Relaxed structures: amorphous SiO2/HfO2 with an oxide layer of 75% Ra and 25% Ce

Each slab has the added oxide between SiO2 below and HfO2 above. Learned potentials melted, quenched and relaxed it. DFT then relaxed only its middle, for up to 12 steps.

A slab (Ce2Hf24O106Ra6Si24), relaxed in r2SCAN:
162
Lattice="10.5 0 0 0 10.5 0 0 0 30" pbc="T T F"
O 8.34 2.939 5.231
O 9.342 5.638 5.47
O 2.795 9.296 5.661
O 4.373 0.968 5.819
O 0.444 3.66 5.829
O 0.24 7.899 5.794
Si 9.357 4.074 5.917
O 2.63 5.498 5.935
O 7.881 7.636 6.191
O 5.598 9.187 6.241
Si 9.432 7.019 6.338
O 2.979 3.093 6.435
O 5.832 3.13 6.359
Si 4.148 9.952 6.366
O 5.072 6.774 6.528
Si 1.552 8.604 6.534
Si 7.42 2.819 6.639
Si 1.805 4.212 6.56
Si 4.413 2.364 6.667
Si 6.339 7.835 6.805
Si 3.541 6.37 6.983
O 8.438 3.956 7.315
O 2.469 7.542 7.398
O 0.802 9.751 7.397
O 7.462 1.465 7.572
O 9.897 6.681 7.878
O 1.189 4.68 8.017
O 3.784 10.035 7.959
O 4.423 2.023 8.255
O 3.766 5.393 8.258
O 6.7 7.83 8.383
Si 0.62 0.262 8.636
O 9.77 1.144 8.623
O 1.883 1.278 8.637
Si 3.447 0.871 8.82
Si 0.252 5.694 8.878
Si 8.202 1.289 9.027
O 7.475 10.302 9.327
Si 6.859 8.857 9.656
O 9.826 4.64 9.768
Si 4.194 5.272 9.84
O 0.741 9.93 10.008
O 0.789 6.441 10.222
O 3.686 6.736 10.315
O 3.554 0.944 10.426
O 7.98 2.127 10.375
O 3.358 4.024 10.408
O 5.775 5.293 10.361
O 5.395 8.858 10.419
O 7.968 8.218 10.72
Si 4.121 8.038 11.088
Si 10.428 5.313 11.157
Ce 2.033 2.552 11.264
O 2.769 8.856 11.317
O 10.358 1.921 11.533
Si 1.3 9.572 11.496
Si 8.812 1.663 11.735
O 8.495 0.059 11.985
O 0.872 4.39 12.047
O 9.172 5.924 11.986
Ce 6.987 5.998 12.017
Si 8.81 8.957 11.978
O 10.436 8.76 12.062
O 1.714 0.279 12.47
O 4.812 7.592 12.549
O 8.221 2.434 13.036
O 3.141 2.777 13.144
O 4.536 5.128 13.109
O 8.001 8.296 13.234
O 2.37 6.843 13.317
Ra 4.34 0.221 13.509
O 5.67 2.784 13.574
Si 3.875 6.58 13.559
O 7.319 4.808 13.781
Si 4.288 3.669 13.861
Si 7.193 3.196 14.059
Ra 0.285 6.044 14.485
Ra 0.502 1.223 14.648
O 4.343 6.803 15.091
Hf 8.296 9.014 15.183
O 4.091 3.945 15.412
O 10.029 8.414 15.354
O 8.627 0.42 15.491
O 7.433 2.857 15.591
O 3.168 1.299 15.748
O 4.398 9.314 15.818
O 1.03 3.266 16.061
Si 3.945 7.821 16.316
O 7.441 8.207 16.71
O 2.431 8.118 16.827
Ra 6.9 5.344 17.033
O 9.822 5.746 17.029
Hf 7.971 1.416 17.1
Hf 3.184 3.112 17.063
Hf 2.87 10.349 17.055
O 0.876 0.058 17.198
O 6.447 0.312 17.314
Hf 0.258 4.154 17.591
O 4.854 7.304 17.561
O 8.856 3.116 17.924
O 2.219 4.661 17.908
Hf 6.073 8.972 18.139
O 4.848 3.355 18.237
Ra 10.245 8.125 18.154
O 2.587 1.583 18.331
O 9.151 0.351 18.494
O 4.175 9.816 18.491
Hf 0.645 1.053 19.017
O 7.058 7.165 19.229
O 0.395 3.095 19.341
O 7.205 4.406 19.572
Ra 3.156 6.494 19.712
O 6.608 9.678 19.847
O 1.657 10.123 19.91
O 7.258 1.948 20.067
Hf 5.589 3.149 20.052
Hf 8.909 3.261 20.092
Hf 3.582 10.332 20.357
Hf 8.304 10.405 20.398
Hf 7.214 6.061 20.726
O 9.429 8.811 20.727
O 9.764 1.444 20.802
O 4.487 1.6 20.798
O 5.181 5.089 20.826
O 9.231 5.159 20.789
O 4.284 8.6 20.879
O 8.359 3.344 22.45
O 8.36 6.844 22.45
O 3.107 3.345 22.46
O 3.109 6.844 22.461
O 3.107 10.346 22.461
O 8.358 10.346 22.451
O 0.387 6.842 22.648
O 0.386 3.342 22.65
O 5.633 3.34 22.655
O 5.634 6.839 22.654
O 0.385 10.34 22.652
O 5.633 10.34 22.655
Hf 4.52 1.591 22.947
Hf 9.772 1.591 22.935
Hf 4.52 5.09 22.947
Hf 9.772 5.091 22.935
Hf 4.521 8.59 22.945
Hf 9.773 8.59 22.935
Hf 1.855 3.34 24.043
Hf 7.109 3.339 24.037
Hf 1.855 6.84 24.042
Hf 7.109 6.839 24.036
Hf 1.855 10.339 24.043
Hf 7.109 10.339 24.037
O 3.15 1.594 24.419
O 8.402 1.593 24.407
O 3.149 5.09 24.418
O 8.402 5.092 24.405
O 3.15 8.593 24.417
O 8.401 8.592 24.405
O 0.709 1.59 24.463
O 5.963 1.589 24.468
O 0.708 5.091 24.464
O 5.962 5.09 24.468
O 0.708 8.589 24.465
O 5.962 8.589 24.468

A slab (Ce2Hf24O106Ra6Si24), relaxed in r2SCAN:
162
Lattice="10.5 0 0 0 10.5 0 0 0 30" pbc="T T F"
O 6.88 1.986 5.294
O 9.453 3.037 5.284
O 0.9 5.006 5.387
O 8.8 5.603 5.508
O 7.811 8.13 5.529
O 8.746 0.333 5.667
O 3.539 5.602 5.685
O 6.226 5.941 5.787
O 4.389 0.881 5.946
Si 8.409 1.913 5.87
Si 9.922 4.499 5.904
O 1.839 7.519 5.898
O 4.967 3.49 5.993
Si 7.684 6.596 6.13
Si 5.539 1.998 6.217
Si 2.026 5.938 6.151
O 10.185 8.838 6.216
O 2.057 10.131 6.198
Si 4.941 5.082 6.303
Si 8.664 9.329 6.277
Si 1.22 8.806 6.641
Si 3.386 0.126 6.988
O 8.416 2.32 7.441
O 10.035 4.465 7.532
O 7.998 6.759 7.745
O 3.985 9.291 7.673
O 5.978 1.661 7.762
O 1.813 5.718 7.752
O 8.048 9.364 7.797
O 4.933 5.23 7.907
O 3.024 1.074 8.231
O 1.68 3.224 8.33
O 1.264 8.725 8.262
Si 0.859 4.606 8.447
O 5.887 7.891 8.456
Si 7.259 2.281 8.556
Si 7.469 8.053 8.597
Si 4.512 8.521 8.975
Si 2.804 2.36 9.164
O 6.748 3.71 9.171
Si 5.257 4.399 9.245
O 4.133 3.251 9.393
O 10.304 0.257 9.455
O 3.557 7.345 9.561
Si 0.712 9.383 9.644
O 7.831 1.364 9.747
O 0.41 4.968 9.933
O 4.899 9.58 10.124
O 7.807 8.1 10.164
Si 9.205 0.918 10.495
O 5.186 5.458 10.476
O 10.315 8.313 10.473
O 1.957 9.765 10.596
O 2.453 1.811 10.664
Si 4.014 6.517 10.878
Si 8.901 8.615 11.249
O 9.721 2.208 11.326
O 8.877 10.22 11.548
Si 2.433 0.458 11.589
Ce 9.818 4.382 11.607
O 2.873 5.653 11.616
Si 5.02 9.324 11.722
O 4.542 7.687 11.919
O 8.127 5.34 12.306
O 3.825 10.34 12.274
O 6.352 9.56 12.465
O 8.818 7.84 12.641
O 1.671 0.674 12.978
O 0.966 4.443 13.058
Si 2.335 5.298 13.126
Si 8.2 6.538 13.459
O 3.524 4.5 13.957
O 2.291 6.665 13.976
O 4.108 1.99 14.14
O 6.743 6.908 14.078
Ce 4.56 6.945 14.366
Hf 3.201 0.259 14.546
Ra 10.406 1.929 14.511
O 9.183 6.075 14.611
O 4.268 9.046 14.813
Ra 7.036 10.176 14.879
Si 3.649 3.24 15.077
O 1.587 0.277 15.678
O 2.16 2.944 15.721
O 4.684 3.695 16.239
Ra 0.765 5.503 16.16
O 4.845 6.368 16.271
O 3.979 0.798 16.447
O 9.176 0.609 16.572
O 6.673 1.741 16.552
O 9.206 3.562 16.75
Ra 7.656 6.032 16.9
O 7.576 8.769 17.091
Hf 2.102 1.284 17.448
O 10.082 7.479 17.537
Hf 8.337 2.1 17.593
Ra 4.599 8.77 17.693
Hf 9.384 9.275 17.707
Hf 5.14 1.838 17.826
Hf 4.299 5.016 17.979
O 2.648 5.927 17.996
O 0.781 10.319 18.22
O 3.403 3.016 18.257
O 6.28 3.372 18.65
O 3.351 0.406 18.845
O 5.593 6.52 18.787
O 6.216 0.381 18.887
O 1.054 2.287 18.913
O 8.937 1.412 19.46
O 9.247 9.49 19.732
Ra 0.948 7.11 19.928
Hf 0.333 0.568 20.002
O 4.189 4.646 20.068
Hf 2.517 3.292 20.211
Hf 7.501 0.089 20.324
O 4.25 8.639 20.459
O 4.233 2.067 20.695
Hf 5.774 3.5 20.661
Hf 5.649 7.149 20.671
Hf 3.474 0.001 20.815
O 1.674 9.531 20.801
O 1.643 4.88 21.017
O 6.891 8.689 21.013
O 6.629 5.324 21.125
O 1.765 1.585 21.15
O 6.914 1.807 21.16
O 0.194 0.021 22.747
O 0.193 3.516 22.743
O 0.192 7.019 22.743
O 5.444 7.021 22.75
O 5.445 0.023 22.75
O 5.444 3.521 22.751
O 2.725 0.02 22.942
O 7.975 0.025 22.945
O 2.724 3.522 22.938
O 7.973 3.523 22.944
O 2.723 7.02 22.943
O 7.973 7.024 22.95
Hf 1.609 1.77 23.224
Hf 6.859 1.774 23.234
Hf 1.611 5.269 23.225
Hf 6.861 5.273 23.235
Hf 1.611 8.771 23.226
Hf 6.862 8.775 23.233
Hf 4.197 0.02 24.334
Hf 9.448 0.023 24.333
Hf 4.195 3.521 24.334
Hf 9.449 3.521 24.331
Hf 4.198 7.02 24.335
Hf 9.451 7.021 24.334
O 0.247 1.771 24.703
O 3.052 1.773 24.75
O 5.495 1.771 24.71
O 0.247 5.269 24.7
O 5.495 5.272 24.709
O 0.247 8.766 24.702
O 5.495 8.77 24.706
O 8.304 1.774 24.758
O 3.052 5.27 24.755
O 8.306 5.272 24.761
O 3.053 8.771 24.756
O 8.305 8.777 24.76

A slab (Ce2Hf24O106Ra6Si24), relaxed in r2SCAN:
162
Lattice="10.5 0 0 0 10.5 0 0 0 30" pbc="T T F"
O 8.882 0.385 5.109
O 0.942 1.291 5.203
O 3.593 0.827 5.337
O 0.524 9.231 5.332
O 6.196 0.616 5.422
O 0.556 6.672 5.564
Si 10.387 0.167 5.689
O 2.601 3.229 5.845
Si 2.325 1.642 5.946
O 7.774 2.646 5.902
Si 7.65 1.052 5.955
O 9.667 4.363 6.061
O 2.803 8.039 6.068
Si 1.197 8.036 6.185
Si 4.857 0.524 6.32
O 7.023 5.058 6.325
O 5.389 7.23 6.252
Si 0.125 5.529 6.63
Si 8.195 3.984 6.682
O 4.294 5.002 6.656
Si 5.708 5.776 6.913
Si 4.173 8.086 6.929
O 4.696 9.592 7.021
Si 2.924 4.26 7.06
O 10.269 0.291 7.3
O 1.544 5.079 7.29
O 7.701 0.554 7.507
O 2.305 1.253 7.549
O 4.858 1.587 7.578
O 9.619 6.216 7.724
O 0.794 8.129 7.782
O 8.791 8.791 8.204
Si 8.999 10.402 8.21
O 8.339 3.732 8.278
O 3.883 7.493 8.423
Si 3.509 1.893 8.455
O 3.242 3.494 8.465
O 5.988 5.991 8.501
Si 9.894 7.629 8.46
O 9.069 0.321 9.734
Si 8.921 4.225 9.736
Si 2.983 7.901 9.696
O 2.149 9.3 9.706
O 10.484 4.755 9.768
O 3.401 1.142 9.876
O 2.122 6.56 9.937
Si 6.484 6.076 10.029
O 10.177 7.315 10.047
O 7.99 5.5 10.186
Si 0.67 6.058 10.451
Si 2.324 0.152 10.627
O 6.562 7.631 10.589
O 8.854 3.072 10.838
O 4.054 8.112 10.902
O 1.039 1.034 11.029
O 5.563 5.227 11.059
O 5.871 10.265 11.073
O 5.366 2.549 11.228
Si 5.539 8.672 11.349
Ce 9.393 1.11 11.606
Si 5.888 1.163 11.984
Si 5.038 3.984 11.993
O 0.965 5.707 12.012
O 2.937 10.155 12.046
O 3.388 4.269 12.132
O 7.364 1.401 12.675
Si 2.301 5.29 12.917
O 5.432 8.411 12.93
O 9.821 10.013 13
O 5.022 1.07 13.328
Hf 3.288 8.661 13.342
O 3.1 6.624 13.38
O 5.703 3.951 13.46
Ra 2.53 1.822 13.615
Ra 7.455 6.64 13.582
O 1.77 4.485 14.197
O 1.418 8.857 14.16
Si 10.366 9.277 14.342
Hf 6.356 1.858 14.77
O 9.552 7.974 14.871
O 3.841 9.609 14.91
O 7.063 8.191 15.534
O 6.892 0.231 15.617
O 10.046 10.29 15.619
Ra 4.248 4.995 15.702
O 4.649 2.11 15.776
O 7.839 2.902 15.893
O 7.123 5.422 15.859
O 1.845 1.215 16.011
Ra 10.492 5.644 16.032
Hf 5.414 9.135 16.102
Hf 8.391 9.305 16.545
O 4.504 7.482 16.566
Si 7.465 4.198 16.822
Ra 2.093 8.542 17.146
Hf 3.348 1.413 17.218
Ce 0.025 1.712 17.221
O 1.115 3.499 17.405
O 2.284 5.943 17.532
O 4.344 10.251 17.602
O 6.17 3.968 17.801
O 8.687 4.656 17.834
O 8.872 0.479 17.865
O 9.337 8.142 17.91
O 6.617 9.156 17.887
O 3.643 3.141 18.115
O 1.773 0.547 18.571
Ra 5.976 6.63 18.643
Hf 2.223 4.566 18.827
O 6.528 1.392 19.001
O 9.889 2.591 19.246
Hf 5.295 2.996 19.38
Hf 5.521 10.114 19.357
Hf 8.471 1.281 19.732
Hf 9.228 4.585 19.837
O 0.613 5.042 19.856
O 0.949 8.37 19.909
Hf 9.386 8.43 19.892
O 4.279 8.574 19.938
O 4.191 1.286 19.959
O 4.044 4.731 19.969
O 8.305 6.571 20.24
O 10.066 10.429 20.232
O 7.622 3.258 20.276
O 7.591 9.792 20.263
Hf 1.488 10.174 20.332
O 5.569 6.58 21.383
O 5.452 3.093 21.456
O 5.429 10.125 21.562
O 8.754 1.366 21.896
O 8.919 4.726 21.929
Hf 4.398 4.889 22.044
Hf 4.48 8.236 21.967
O 8.918 8.374 21.964
O 2.85 10.19 21.953
Hf 4.437 1.386 22.089
O 3.068 3.087 22.102
O 3.13 6.596 22.094
Hf 7.384 3.092 22.327
Hf 7.383 6.596 22.327
Hf 7.384 10.093 22.33
O 6.495 4.843 22.945
O 6.494 1.343 22.952
O 0.469 3.083 22.983
O 0.468 6.589 22.986
O 6.493 8.343 22.954
O 0.468 10.087 22.995
Hf 9.906 1.341 23.7
Hf 9.908 4.841 23.687
Hf 9.906 8.341 23.695
O 3.546 1.339 23.873
Hf 2.22 3.088 23.92
O 3.548 4.843 23.872
Hf 2.221 6.59 23.922
O 3.55 8.341 23.883
Hf 2.221 10.087 23.925
O 8.692 3.091 24.046
O 8.69 6.585 24.042
O 8.689 10.087 24.053
O 1.181 1.341 24.769
O 1.181 4.836 24.759
O 1.179 8.336 24.767

A slab (Ce2Hf24O106Ra6Si24), relaxed in r2SCAN:
162
Lattice="10.5 0 0 0 10.5 0 0 0 30" pbc="T T F"
O 8.595 2.858 5.279
O 10.207 0.818 5.544
O 0.786 3.398 5.456
O 5.875 2.416 5.601
O 2.65 5.409 5.618
O 3.262 2.797 5.754
O 3.583 8.041 5.828
O 1.741 9.798 5.82
Si 10.053 2.413 5.882
O 4.184 0.282 6.04
Si 7.246 3.088 6.181
Si 2.167 3.931 6.159
O 9.866 8.601 6.238
Si 4.482 1.883 6.285
O 5.073 6.066 6.392
Si 3.532 6.531 6.432
O 7.477 7.368 6.429
Si 3.209 9.513 6.415
Si 0.245 10.005 6.354
O 7.181 4.684 6.463
Si 6.567 6.095 6.966
Si 8.673 8.107 7.262
O 10.048 2.59 7.492
O 7.49 2.323 7.59
O 2.063 4.099 7.793
O 4.572 2.184 7.874
O 0.291 10.341 7.944
O 2.935 6.519 7.952
O 3.147 9.309 8.018
O 8.343 9.506 8.057
Si 8.811 2.454 8.512
O 8.938 7.068 8.531
O 6.499 6.269 8.587
Si 2.335 5.307 8.864
Si 9.527 10.202 8.954
O 8.831 1.064 9.358
Si 4.573 1.903 9.496
O 0.822 5.542 9.521
Si 7.76 6.63 9.534
Si 3.443 9.518 9.564
O 4.49 0.24 9.712
O 9.384 3.343 9.739
O 4.243 8.159 10.018
O 6.098 2.226 10.11
O 3.309 5.537 10.176
O 3.445 2.633 10.29
O 8.48 5.449 10.322
O 9.821 9.386 10.312
O 2.133 9.57 10.536
Si 10.123 5.54 10.614
O 7.69 7.861 10.586
Si 3.801 6.887 10.937
Si 9.621 2.927 11.343
Si 9.157 8.312 11.311
O 10.132 6.992 11.407
Si 6.5 2.76 11.595
O 5.982 4.263 11.788
O 10.266 4.423 11.789
O 5.17 6.67 11.777
O 0.054 1.808 11.919
O 8.094 2.692 11.879
O 2.666 7.457 11.989
Ra 6.069 9.627 11.965
Si 2.384 9.121 12.125
O 3.587 10.003 12.632
O 5.793 1.772 12.667
Ra 2.69 2.219 12.783
Si 5.463 5.404 12.794
O 8.723 8.688 12.787
O 1.094 9.272 13.155
O 3.984 5.029 13.375
O 6.589 5.875 13.83
Ce 8.813 6.359 13.849
Ra 9.4 0.849 14.349
Si 6.011 1.553 14.37
O 6.383 10.475 14.457
Hf 2.832 6.124 14.607
Si 1.261 8.552 14.646
O 0.571 7.041 14.662
O 2.833 8.155 14.728
O 7.261 2.432 14.845
O 9.404 4.676 14.822
O 4.597 2.01 14.958
O 0.908 2.466 15.25
O 8.44 7.449 15.557
O 1.907 4.999 15.898
O 0.552 9.298 15.891
O 4.147 6.182 16.002
Ra 5.201 8.716 16.15
Hf 0.132 3.905 16.306
Ra 6.922 4.126 16.759
Hf 10.018 7.299 16.831
Ra 3.075 2.032 16.975
O 3.077 9.892 17.047
O 9.425 2.477 17.241
O 9.595 5.524 17.355
O 1.502 7.259 17.558
Hf 2.967 5.779 17.687
Hf 1.616 9.299 18.037
O 1.324 4.095 18.122
O 4.358 4.304 18.232
O 9.774 8.668 18.296
O 6.835 1.584 18.45
O 4.172 7.332 18.366
O 1.135 0.712 18.774
Ce 9.037 1.696 19.093
O 3.987 0.897 19.384
O 8.175 3.807 19.387
O 7.882 6.966 19.838
O 2.686 5.641 19.914
O 2.549 9.189 19.912
Hf 5.872 0.838 19.976
Hf 1.123 4.27 20.042
O 7.819 10.304 19.974
Hf 8.924 8.69 20.125
Hf 4.285 4.259 20.204
Hf 4.085 7.86 20.223
Hf 2.279 0.815 20.373
O 2.646 2.924 20.418
Hf 8.35 5.251 20.571
O 0.016 2.647 20.674
O 10.307 5.757 20.664
O 5.29 9.397 20.674
O 5.514 2.688 20.767
O 5.203 6.027 20.753
O 0.011 9.619 20.812
O 3.896 0.847 22.369
O 9.146 0.853 22.363
O 3.892 4.351 22.367
O 9.14 4.353 22.364
O 9.143 7.845 22.367
O 3.894 7.851 22.37
O 1.171 0.846 22.565
O 6.423 0.847 22.556
O 1.169 4.348 22.57
O 6.419 4.347 22.557
O 1.171 7.841 22.568
O 6.421 7.848 22.558
Hf 5.305 2.597 22.848
Hf 5.305 6.097 22.847
Hf 0.057 2.597 22.851
Hf 0.055 6.094 22.857
Hf 0.058 9.594 22.85
Hf 5.305 9.598 22.851
Hf 7.892 0.847 23.947
Hf 7.889 4.346 23.948
Hf 7.89 7.846 23.949
Hf 2.642 0.845 23.955
Hf 2.643 4.345 23.956
Hf 2.643 7.844 23.957
O 3.936 2.596 24.321
O 9.184 2.599 24.319
O 3.939 6.097 24.323
O 9.184 6.096 24.328
O 3.936 9.599 24.326
O 9.184 9.6 24.317
O 1.494 2.595 24.381
O 6.742 2.597 24.374
O 1.496 6.094 24.387
O 6.743 6.098 24.372
O 1.494 9.593 24.38
O 6.744 9.598 24.375

A slab (Ce2Hf24O106Ra6Si24), relaxed in r2SCAN:
162
Lattice="10.5 0 0 0 10.5 0 0 0 30" pbc="T T F"
O 2.804 2.815 5.33
O 8.186 3.61 5.311
O 4.209 0.537 5.541
O 5.684 2.677 5.477
O 9.304 6.249 5.568
O 7.726 0.898 5.695
O 0.268 4.088 5.651
O 0.856 7.983 5.753
Si 4.201 2.12 5.903
Si 7.235 2.443 5.986
Si 9.264 4.665 5.985
O 8.827 8.846 5.994
O 6.186 9.282 5.974
O 3.549 8.567 6.061
Si 1.425 3.113 6.222
Si 9.853 7.605 6.304
Si 4.667 9.713 6.362
Si 7.643 9.903 6.387
O 0.707 1.694 6.616
Si 2.077 8.446 6.736
O 1.689 9.894 7.341
O 4.124 2.274 7.509
O 8.797 4.752 7.539
O 7.365 2.613 7.608
O 1.978 3.761 7.607
Si 0.971 0.713 7.898
O 10.065 7.369 7.93
O 2.145 7.383 7.969
O 4.688 10.034 7.95
O 7.71 10.076 7.998
Si 2.926 2.761 8.476
Si 7.881 3.848 8.526
O 10.11 0.345 8.661
O 1.993 1.491 8.906
Si 0.854 7.152 8.934
O 6.575 4.598 9.135
Si 8.626 0 9.25
O 0.832 5.592 9.492
Si 4.384 10.244 9.525
O 3.537 3.685 9.653
O 2.877 9.597 9.736
O 8.888 3.67 9.779
O 7.889 1.24 10.044
O 4.12 1.165 10.208
O 6.093 6.96 10.195
O 1.046 7.965 10.321
O 8.846 9.342 10.354
O 5.443 9.423 10.435
Si 6.331 5.423 10.505
O 1.179 3.053 10.804
Si 1.023 4.662 10.829
Si 2.469 8.528 10.893
O 3.712 7.523 11.076
Si 3.653 4.134 11.196
Si 5.308 7.99 11.206
Si 8.84 4.184 11.317
Ce 2.097 1.027 11.381
O 5.082 4.86 11.393
O 0.112 0.365 11.546
O 7.602 5.216 11.508
Si 7.664 1.577 11.623
O 2.419 5.12 11.586
O 10.193 4.938 11.762
Si 9.403 9.798 11.84
O 6.129 1.868 11.99
O 8.527 2.853 12.18
O 2.244 9.431 12.187
O 3.687 2.877 12.27
O 8.185 0.296 12.432
O 5.829 7.923 12.693
O 9.505 8.683 12.925
Si 4.953 2.132 13.071
O 4.311 0.706 13.548
O 5.474 3.028 14.278
Ra 5.947 5.785 14.372
Ra 0.852 7.747 14.432
Ra 7.205 9.482 14.488
O 2.133 10.164 14.825
Si 3.641 0.122 14.987
O 8.311 6.932 15.435
O 0.85 5.299 15.637
O 4.594 9.41 15.561
O 3.667 1.399 16.016
O 3.943 4.538 16.024
Ra 9.258 3.776 16.075
O 9.269 0.963 16.167
O 6.507 1.476 16.406
Hf 5.036 2.843 16.363
O 2.675 7.361 16.491
O 6.596 4.276 16.848
O 5.963 6.993 16.847
Ra 1.128 0.453 17.092
Ce 2.192 5.154 17.069
Hf 4.322 8.106 17.124
Hf 8.098 7.439 17.251
O 9.963 8.497 17.381
Hf 7.903 0.836 17.526
O 7.442 9.365 17.51
O 0.972 3.293 17.757
O 4.582 3.252 18.414
Hf 5.832 5.128 18.431
O 9.353 6.151 18.416
O 9.102 2.473 18.538
O 4.117 6.223 18.56
O 4.047 9.459 18.561
Hf 0.183 7.848 19.069
O 1.567 6.485 19.177
O 6.971 6.739 19.166
O 7.026 1.119 19.458
Hf 0.536 2.852 19.643
O 1.296 9.38 19.572
O 2.102 1.478 19.686
O 7.139 4.283 19.844
Hf 3.66 2.741 20.145
O 2.091 4.111 20.146
Hf 8.477 5.854 20.197
Ra 6.655 9.213 20.184
Hf 3.066 9.872 20.223
Hf 8.099 2.492 20.274
Hf 3.127 6.073 20.309
O 9.784 1.392 20.749
O 9.688 4.255 20.698
O 9.437 7.707 20.654
O 4.39 0.905 20.789
O 4.496 4.569 20.773
O 3.96 7.981 20.797
O 3.064 2.691 22.409
O 8.315 2.699 22.412
O 3.07 6.197 22.408
O 8.318 6.196 22.414
O 3.068 9.702 22.413
O 8.319 9.696 22.413
O 0.343 2.697 22.608
O 5.593 2.694 22.606
O 0.346 6.195 22.602
O 5.596 6.197 22.61
O 0.345 9.696 22.61
O 5.598 9.697 22.603
Hf 4.479 0.945 22.896
Hf 9.731 0.946 22.896
Hf 4.482 4.445 22.892
Hf 9.729 4.446 22.897
Hf 4.483 7.947 22.894
Hf 9.731 7.945 22.897
Hf 1.817 2.695 23.996
Hf 7.064 2.695 23.996
Hf 1.817 6.194 23.991
Hf 7.068 6.195 24
Hf 1.817 9.696 23.998
Hf 7.066 9.696 23.996
O 0.668 0.946 24.424
O 3.11 0.947 24.372
O 5.917 0.945 24.423
O 8.358 0.948 24.367
O 0.67 4.448 24.422
O 3.112 4.445 24.362
O 5.919 4.446 24.421
O 8.361 4.447 24.372
O 0.67 7.943 24.423
O 3.111 7.947 24.364
O 5.92 7.949 24.424
O 8.362 7.946 24.37

A slab (Ce2Hf24O106Ra6Si24), relaxed in r2SCAN:
162
Lattice="10.5 0 0 0 10.5 0 0 0 30" pbc="T T F"
O 7.322 1.73 5.251
O 6.641 9.567 5.331
O 9.236 10.458 5.36
O 7.495 7.1 5.517
O 0.609 8.67 5.476
O 7.77 4.581 5.569
O 1.306 0.767 5.719
Si 7.697 0.242 5.803
O 10.034 6.24 5.782
O 4.83 7.526 5.918
O 2.22 6.694 5.976
Si 0.179 10.134 6.014
Si 6.352 8.117 6.063
O 3.028 2.708 6.19
Si 7.357 3.101 6.157
Si 8.454 5.959 6.159
O 4.219 4.967 6.279
Si 0.727 7.261 6.277
Si 3.73 6.478 6.543
O 5.844 3.1 6.775
Si 1.938 1.7 6.891
Si 4.263 3.494 6.946
O 8.655 2.882 7.086
O 7.672 0.173 7.437
O 6.643 8.289 7.646
O 0.143 10.117 7.644
O 0.671 2.4 7.692
O 8.443 6.073 7.792
O 0.541 7.594 7.877
O 2.887 0.908 7.978
O 3.634 6.554 8.141
Si 9.725 2.888 8.274
Si 7.491 9.409 8.446
O 3.903 3.24 8.538
Si 0.024 8.908 8.725
O 10.012 4.357 8.908
O 8.9 8.814 9.01
Si 3.523 1.789 9.207
Si 8.741 5.377 9.25
O 9.309 1.74 9.337
O 7.436 4.431 9.709
Si 3.901 6.349 9.676
O 6.745 9.933 9.814
O 4.886 1.209 9.853
O 5.423 5.919 10.047
O 0.733 8.957 10.135
O 2.862 5.196 10.191
O 2.296 1.947 10.274
O 9.117 6.4 10.432
Si 6.164 0.67 10.729
O 3.632 7.619 10.67
Si 6.229 4.702 10.82
Si 9.076 1.44 10.898
O 7.428 1.707 11.064
O 4.833 3.746 11.245
Si 3.388 4.478 11.527
Ce 9.712 8.303 11.532
O 9.31 10.493 11.519
Si 1.462 2.227 11.631
O 10.315 2.428 11.578
O 5.551 0.304 12.202
O 2.23 3.571 12.223
O 6.883 4.867 12.247
Si 3.949 7.314 12.227
O 1.788 1.018 12.649
O 3.72 5.721 12.587
O 5.437 7.799 12.606
O 0.587 6.915 12.75
O 8.133 7.948 12.953
O 2.995 8.184 13.204
Ra 9.085 5.019 13.544
O 0.675 9.275 13.605
Si 6.705 7.708 13.651
Si 1.45 7.798 13.789
Si 1.254 0.284 14.006
Ce 4.637 10.224 14.067
Ra 5.278 4.137 14.509
O 6.772 6.395 14.538
O 6.359 8.994 14.652
O 2.656 10.447 14.816
O 0.209 1.018 14.917
O 1.567 7.3 15.275
O 7.596 3.334 15.434
Ra 8.257 0.683 15.578
O 5.293 0.893 15.77
O 3.582 2.953 16.911
O 5.973 5.117 16.947
Ra 7.066 7.509 16.957
Ra 1.151 9.224 16.979
Hf 7.47 3.907 17.302
O 8.873 5.359 17.397
Hf 4.554 1.5 17.583
O 8.969 9.231 17.698
O 8.479 2.101 17.778
O 3.233 0.008 18.076
Ra 3.702 5.262 18.156
O 5.794 3.005 18.714
O 2.688 7.714 18.942
O 5.584 0.117 19.018
O 5.392 7.663 19.048
O 0.238 3.797 19.189
O 0.15 7.325 19.158
Hf 9.54 5.555 19.283
O 10.387 0.364 19.396
Hf 4.016 9.169 19.392
Hf 9.369 2.213 19.486
Hf 9.293 8.899 19.578
O 8.129 4.125 19.685
O 8.134 7 19.716
O 2.413 2.12 20.432
O 7.766 1.822 20.636
Hf 6.378 3.549 20.583
O 2.482 5.513 20.619
Hf 1.554 7.376 20.649
Hf 6.438 7.4 20.703
O 7.68 9.272 20.674
Hf 6.417 0.357 20.786
Hf 1.347 0.488 20.83
Hf 1.432 3.831 20.85
O 2.563 9.36 20.817
O 5.703 5.483 21.014
O 10.463 5.551 21.215
O 0.083 8.986 21.238
O 5.18 9.07 21.235
O 5.244 2.022 21.285
O 0.005 2.14 21.319
O 1.196 0.308 22.896
O 6.445 0.308 22.886
O 1.194 3.806 22.893
O 6.443 3.811 22.886
O 1.196 7.312 22.892
O 6.444 7.307 22.884
O 3.917 0.312 23.079
O 9.17 0.309 23.086
O 3.913 3.809 23.078
O 9.168 3.81 23.086
O 3.918 7.309 23.086
O 9.166 7.312 23.081
Hf 5.033 2.061 23.365
Hf 10.285 2.06 23.378
Hf 5.031 5.558 23.368
Hf 10.281 5.562 23.371
Hf 5.034 9.061 23.366
Hf 10.285 9.059 23.377
Hf 2.452 0.308 24.477
Hf 7.697 0.307 24.472
Hf 2.447 3.807 24.476
Hf 7.694 3.809 24.472
Hf 2.447 7.309 24.476
Hf 7.694 7.308 24.471
O 6.401 2.062 24.839
O 1.149 5.563 24.844
O 6.397 5.56 24.843
O 6.402 9.06 24.84
O 1.153 2.06 24.854
O 3.597 2.059 24.895
O 8.842 2.059 24.899
O 3.592 5.555 24.896
O 8.839 5.562 24.895
O 1.155 9.058 24.851
O 3.598 9.062 24.895
O 8.843 9.057 24.899
